Relaxed point defects in ScMo2Nb3N6 (P-6)

Each is one defect in a periodic cell, named by the atoms that it adds and removes. Nearby atoms may have rearranged, and its site needn't be the most stable one. Unless it was free, the lattice is the bulk crystal's, which may come from another functional.

One interstitial H atom (HMo6N18Nb9Sc3), relaxed in r2SCAN with the lattice free:
37
Lattice="2.5451 -4.4063 11.407 -2.5483 -4.4084 -11.407 -0.0004 -0.0001 -17.1104" pbc="T T T"
Mo -2.518 -4.388 -25.64
Sc -2.522 -4.389 -22.789
Mo -2.518 -4.389 -19.938
N -0.81 -7.343 -18.574
N -0.787 -4.372 -18.557
N -0.825 -1.461 -18.55
H -1.615 -5.877 -17.092
N -0.809 -7.342 -15.608
N -0.786 -4.373 -15.623
N -0.826 -1.461 -15.627
Nb 0.028 -5.86 -14.235
Mo -2.515 -4.392 -14.242
Nb 0.032 -2.919 -14.234
N -0.829 -7.309 -12.841
N -0.808 -4.393 -12.845
N -0.832 -1.458 -12.833
Mo 0.027 -5.857 -11.384
Sc -2.518 -4.393 -11.386
Nb 0.029 -2.92 -11.384
N -0.828 -7.311 -9.924
N -0.809 -4.392 -9.924
N -0.83 -1.458 -9.933
Nb 0.027 -5.859 -8.532
Nb 0.031 -2.923 -8.535
N -0.828 -7.313 -7.142
N -0.814 -4.389 -7.134
N -0.845 -1.469 -7.147
Sc -0.004 -8.744 -5.683
Mo 0.026 -5.858 -5.681
Nb -0.009 -2.966 -5.682
N -0.828 -7.312 -4.222
N -0.814 -4.39 -4.226
N -0.845 -1.469 -4.218
Nb 0.03 -5.86 -2.833
Nb 0.034 -2.918 -2.831
Mo 0.081 -5.848 0.022
Nb 0.031 -2.911 0.022
